Relaxed crystal structures

Zn(HSO4)2 (P21/c), relaxed in r2SCAN:
{"group": "P2_1/c", "cell": {"a": 4.887, "b": 8.326, "c": 8.06, "beta": 117.83}, "sites": [["Zn", "2a", 0, 0, 0], ["H", "4e", 0.4254, 0.018, 0.6477], ["S", "4e", 0.3297, 0.6785, 0.2775], ["O", "4e", 0.0666, 0.6275, 0.3025], ["O", "4e", 0.3028, 0.6523, 0.7205], ["O", "4e", 0.3179, 0.587, 0.106], ["O", "4e", 0.3736, 0.147, 0.0587]]}

ZnSeO3 (Pnma), relaxed in r2SCAN:
{"group": "Pnma", "cell": {"a": 5.929, "b": 7.659, "c": 5.046}, "sites": [["Zn", "4b", 0, 0, 0.5], ["Se", "4c", 0.0271, 0.25, 0.984], ["O", "4c", 0.0742, 0.25, 0.3204], ["O", "8d", 0.1878, 0.0777, 0.868]]}

ZnRe2O8 (P-3m1), relaxed in r2SCAN:
{"group": "P-3m1", "cell": {"a": 5.719, "c": 6.325}, "sites": [["Zn", "1a", 0, 0, 0], ["Re", "2d", "1/3", "2/3", 0.2791], ["O", "2d", "1/3", "2/3", 0.5494], ["O", "6i", 0.1686, 0.8314, 0.1881]]}

MgZn(SeO3)2 (P21/c), relaxed in r2SCAN:
{"group": "P2_1/n", "cell": {"a": 5.017, "b": 5.932, "c": 7.663, "beta": 90.18}, "sites": [["Zn", "2b", 0.5, 0, 0], ["Mg", "2c", 0.5, 0, 0.5], ["Se", "4e", 0.9823, 0.024, 0.2498], ["O", "4e", 0.3202, 0.0716, 0.2521], ["O", "4e", 0.8652, 0.1854, 0.0788], ["O", "4e", 0.8622, 0.1832, 0.4223]]}

CaZn(SeO3)2 (P21/c), relaxed in r2SCAN:
{"group": "P2_1/n", "cell": {"a": 5.154, "b": 6.218, "c": 7.992, "beta": 89.87}, "sites": [["Zn", "2b", 0.5, 0, 0], ["Ca", "2c", 0.5, 0, 0.5], ["Se", "4e", 0.9819, 0.0268, 0.2449], ["O", "4e", 0.307, 0.0823, 0.23], ["O", "4e", 0.8456, 0.1636, 0.0801], ["O", "4e", 0.8849, 0.1886, 0.4089]]}

ZnSeO3 (P21/c), relaxed in r2SCAN:
{"group": "P2_1/c", "cell": {"a": 6.042, "b": 7.212, "c": 6.228, "beta": 97.42}, "sites": [["Zn", "4e", 0.1974, 0.8908, 0.6535], ["Se", "4e", 0.2824, 0.047, 0.148], ["O", "4e", 0.1267, 0.0299, 0.3581], ["O", "4e", 0.1879, 0.8506, 1.0019], ["O", "4e", 0.5295, 0.9616, 0.2646]]}

ZnSeO3 (P21/c), relaxed in PBEsol:
{"group": "P2_1/c", "cell": {"a": 5.99, "b": 7.227, "c": 6.218, "beta": 97.26}, "sites": [["Zn", "4e", 0.1971, 0.8903, 0.6524], ["Se", "4e", 0.2824, 0.0472, 0.1442], ["O", "4e", 0.1302, 0.0334, 0.361], ["O", "4e", 0.1814, 0.8494, 0.0005], ["O", "4e", 0.5336, 0.958, 0.2578]]}

MgZnMo2O8 (C2/m), relaxed in r2SCAN:
{"group": "C2/m", "cell": {"a": 10.294, "b": 9.265, "c": 7.051, "beta": 107.24}, "sites": [["Mo", "4h", 0.5, 0.2494, 0.5], ["Mo", "4i", 0.7299, 0.5, 0.0943], ["Mg", "4g", 0.5, 0.1787, 0], ["Zn", "4i", 0.7975, 0.5, 0.6405], ["O", "8j", 0.5414, 0.1527, 0.3034], ["O", "4i", 0.8601, 0.5, 0.9627], ["O", "8j", 0.6341, 0.3439, 1.0271], ["O", "4i", 0.3005, 0, 0.3542], ["O", "8j", 0.6421, 0.3553, 0.6091]]}

ZnTeO3 (P21/c), relaxed in r2SCAN:
{"group": "P2_1/c", "cell": {"a": 5.94, "b": 7.276, "c": 6.903, "beta": 98.26}, "sites": [["Zn", "4e", 0.2026, 0.8966, 0.6127], ["Te", "4e", 0.2681, 0.0698, 0.1375], ["O", "4e", 0.1185, 0.038, 0.3584], ["O", "4e", 0.1647, 0.8503, 1.0096], ["O", "4e", 0.5476, 0.9664, 0.252]]}

Na2Zn(SeO3)2 (R-3), relaxed in r2SCAN:
{"group": "R-3", "cell": {"a": 5.383, "c": 16.87}, "sites": [["Zn", "3a", 0, 0, 0], ["Na", "6c", 0, 0, 0.188], ["Se", "6c", 0, 0, 0.3728], ["O", "18f", 0.0987, 0.3434, 0.0812]]}
